Relaxed structures: P-4m2 Si3Ge(112) [diamond structure (110)] on P63/mmc MoS2(0001)

2 cells of Si3Ge(112) on 10 of MoS2(0001), with [1-10] along [1-100]; the film is strained by +2.4% and +0.5% in the plane and −0.6% along its normal. The learned potential PET-MAD placed the film on the substrate, for up to three pairs of terminations. DFT then relaxed up to 6 Å on each side of the interface, with the rest of the substrate held and the rest of the film rigid, and the same atoms of each slab alone.

The strained slab of P-4m2 Si3Ge(112) [diamond structure (110)] alone (Ge24H8Si72), relaxed in r2SCAN+rVV10:
104
Lattice="0 5.4989 0 -15.8738 0 0 0 0 35.84" pbc="T T F"
Ge -7.949 2.432 6.601
Ge -0.012 2.432 6.601
Si -11.878 2.617 6.884
Si -3.941 2.617 6.884
Si -13.929 3.599 7.424
Si -5.992 3.599 7.424
Si -9.862 3.652 7.453
Si -1.925 3.651 7.453
Si -11.87 1.25 8.786
Si -7.95 1.346 8.813
Si -3.933 1.25 8.786
Si -0.013 1.346 8.813
Ge -13.906 5.467 8.844
Ge -5.969 5.467 8.844
Si -9.881 5.472 8.868
Si -1.944 5.472 8.868
Ge -11.895 2.637 10.758
Ge -3.958 2.637 10.758
Si -15.859 2.66 10.766
Si -7.922 2.66 10.767
Si -13.896 4.004 10.786
Si -9.889 4.006 10.754
Si -5.959 4.004 10.786
Si -1.951 4.006 10.754
Si -15.832 1.277 12.687
Si -11.919 1.251 12.717
Si -7.895 1.277 12.687
Si -3.982 1.251 12.717
Si -13.881 5.402 12.696
Ge -9.899 5.416 12.709
Si -5.944 5.402 12.696
Ge -1.962 5.416 12.709
Ge -15.861 2.666 14.637
Si -11.906 2.652 14.623
Ge -7.924 2.666 14.637
Si -3.969 2.652 14.623
Si -13.857 4.027 14.615
Si -9.944 4 14.645
Si -5.92 4.027 14.615
Si -2.007 4 14.645
Si -11.882 1.277 16.542
Si -3.945 1.277 16.542
Si -7.97 1.251 16.572
Si -0.033 1.251 16.572
Ge -13.886 5.416 16.564
Si -9.931 5.402 16.55
Ge -5.949 5.416 16.564
Si -1.994 5.402 16.55
Ge -11.911 2.666 18.491
Si -7.956 2.652 18.477
Ge -3.974 2.666 18.491
Si -0.019 2.652 18.477
Si -13.931 4 18.499
Si -9.907 4.027 18.469
Si -5.995 4 18.499
Si -1.97 4.027 18.469
Si -15.869 1.277 20.397
Si -11.957 1.251 20.426
Si -7.932 1.277 20.397
Si -4.02 1.251 20.426
Si -13.918 5.402 20.405
Ge -9.936 5.416 20.419
Si -5.981 5.402 20.405
Ge -2 5.416 20.419
Si -11.943 2.652 22.332
Ge -7.961 2.666 22.346
Si -4.006 2.652 22.332
Ge -0.025 2.666 22.346
Si -13.894 4.027 22.324
Si -5.957 4.027 22.324
Si -9.982 4 22.354
Si -2.045 4 22.354
Si -11.905 1.268 24.24
Si -3.968 1.268 24.24
Si -7.992 1.253 24.28
Si -0.055 1.253 24.28
Ge -13.91 5.415 24.27
Si -9.952 5.399 24.253
Ge -5.973 5.415 24.27
Si -2.015 5.399 24.253
Ge -11.922 2.655 26.194
Si -7.965 2.657 26.172
Ge -3.985 2.655 26.194
Si -0.028 2.657 26.172
Si -13.937 3.993 26.199
Si -9.922 4.013 26.165
Si -6 3.993 26.199
Si -1.985 4.013 26.165
Si -11.951 1.211 28.097
Si -4.014 1.211 28.097
Si -7.938 1.266 28.065
Si -0.001 1.266 28.065
Si -13.929 5.416 28.067
Ge -9.928 5.427 28.081
Si -5.992 5.416 28.067
Ge -1.991 5.427 28.081
H -15.865 2.116 29.294
H -11.949 2.071 29.319
H -7.928 2.116 29.294
H -4.012 2.071 29.319
H -9.904 4.537 29.338
H -1.967 4.537 29.338
H -13.957 4.582 29.306
H -6.02 4.582 29.306
